Relaxed surfaces of TaZr3Se8 (P-3m1)

Miller indices refer to the conventional cell with roughly a = 7.4 Å, c = 6.3 Å. A slab's termination, or an adsorbate's site, needn't be the most stable one. Unless it was free, the lattice is the bulk crystal's, which may come from another functional.

A (0001) slab (16 Se, 2 Ta and 6 Zr atoms), relaxed in r2SCAN+D4:
24
Lattice="7.4231 0 0 -3.7116 6.4286 0 0 0 24.5002" pbc="T T F"
Se 1.795 1.037 7.52
Se 5.628 1.037 7.52
Se 0 4.286 7.495
Se 3.712 4.355 7.52
Ta 0 0 9.107
Zr 3.712 0 9.103
Zr -1.856 3.214 9.103
Zr 1.856 3.214 9.103
Se 0 2.074 10.686
Se 3.712 2.143 10.713
Se -1.916 5.392 10.686
Se 1.916 5.392 10.686
Se 1.796 1.037 13.814
Se 5.627 1.037 13.814
Se 0 4.286 13.788
Se 3.712 4.355 13.814
Ta 0 0 15.393
Zr 3.712 0 15.397
Zr -1.856 3.214 15.397
Zr 1.856 3.214 15.397
Se 0 2.073 16.98
Se 3.712 2.143 17.005
Se -1.916 5.392 16.98
Se 1.916 5.392 16.98
